Relaxed structures: GaAs0.875Sb0.125/In0.3125Al0.6875P on GaAs(001)

Each layer is strained to the substrate's lattice, and an alloy is one quasirandom cell.

A superlattice of the two layers (Al15As21Ga24In9P24Sb3), relaxed in r2SCAN:
96
Lattice="7.9917 0 0 0 7.9917 0 0 0 33.8591" pbc="T T T"
Ga 0.114 4.013 0.717
Ga 3.885 4.013 0.724
Ga 0.035 7.975 0.761
Ga 3.966 7.973 0.798
As 1.999 4.017 2.242
Sb 5.995 4.001 2.19
As 1.994 7.97 2.232
As 6.002 7.989 2.177
Ga 2.006 1.992 3.622
Ga 5.988 1.909 3.678
Ga 1.996 5.999 3.669
Ga 5.997 6.087 3.695
As 0.012 1.983 5.036
As 3.986 1.979 5.079
As 0.005 6.01 5.092
As 3.993 6.012 5.094
Ga 0.011 0.027 6.474
Ga 3.988 0.002 6.514
Ga 4.002 3.993 6.49
Ga 7.988 3.97 6.455
As 1.979 0.022 7.886
As 6.016 0.019 7.895
As 1.979 3.977 7.89
As 6.016 3.976 7.897
Ga 1.915 6.012 9.248
Ga 1.99 1.98 9.331
Ga 6.001 1.995 9.348
Ga 6.09 5.995 9.274
As 3.983 1.969 10.749
As 0.011 1.975 10.765
As 0.02 6.023 10.766
Sb 3.988 6.007 10.762
Ga 0.073 3.994 12.126
Ga 7.99 0.011 12.249
Ga 3.9 3.889 12.206
Ga 4.001 0.09 12.296
As 1.97 3.967 13.648
As 2.001 0.031 13.684
As 5.99 0.031 13.716
Sb 6.002 3.98 13.671
Ga 2.015 5.984 15.042
Ga 1.991 2.011 15.122
Ga 5.994 1.937 15.228
Ga 5.961 6.07 15.175
As 0.037 6.014 16.455
As 0.028 1.976 16.55
As 3.963 2.083 16.594
As 3.941 5.914 16.551
In 0.027 4.029 18.106
Al 3.961 4.017 18.103
In 0.062 7.956 18.149
In 3.936 7.977 18.117
P 5.89 4.097 19.475
P 2.095 3.999 19.602
P 5.987 7.893 19.567
P 2.007 0 19.74
In 5.977 2.018 20.933
Al 5.973 5.976 20.908
Al 2.013 2.023 20.977
Al 2.017 5.969 20.971
P 7.965 5.975 22.24
P 4.021 5.987 22.272
P 0.086 2.009 22.36
P 3.906 2.002 22.387
Al 4.004 4.026 23.621
Al 7.982 4.025 23.614
Al 4.001 7.959 23.619
Al 7.984 7.956 23.612
P 5.993 3.994 24.943
P 1.997 4.105 24.874
P 2.006 7.882 24.897
P 5.981 0 24.965
In 2.017 2.012 26.292
Al 5.977 2.014 26.291
Al 2.013 5.978 26.285
Al 5.978 5.976 26.279
P 0.005 5.987 27.532
P 3.989 5.891 27.62
P 7.888 2 27.655
P 4.102 2.099 27.739
In 0.002 4.034 29.128
Al 4.001 4.033 29.114
In 7.983 7.95 29.11
In 4.009 7.955 29.101
P 5.892 4.121 30.535
P 2.003 0 30.627
P 2.104 4 30.573
P 5.994 7.877 30.631
Al 2.02 1.997 31.905
Al 2.02 5.998 31.907
In 5.978 2.026 31.956
Al 5.975 5.975 31.987
P 0.034 5.989 33.241
P 0.125 2 33.315
P 3.965 6.009 33.279
P 3.874 1.982 33.355
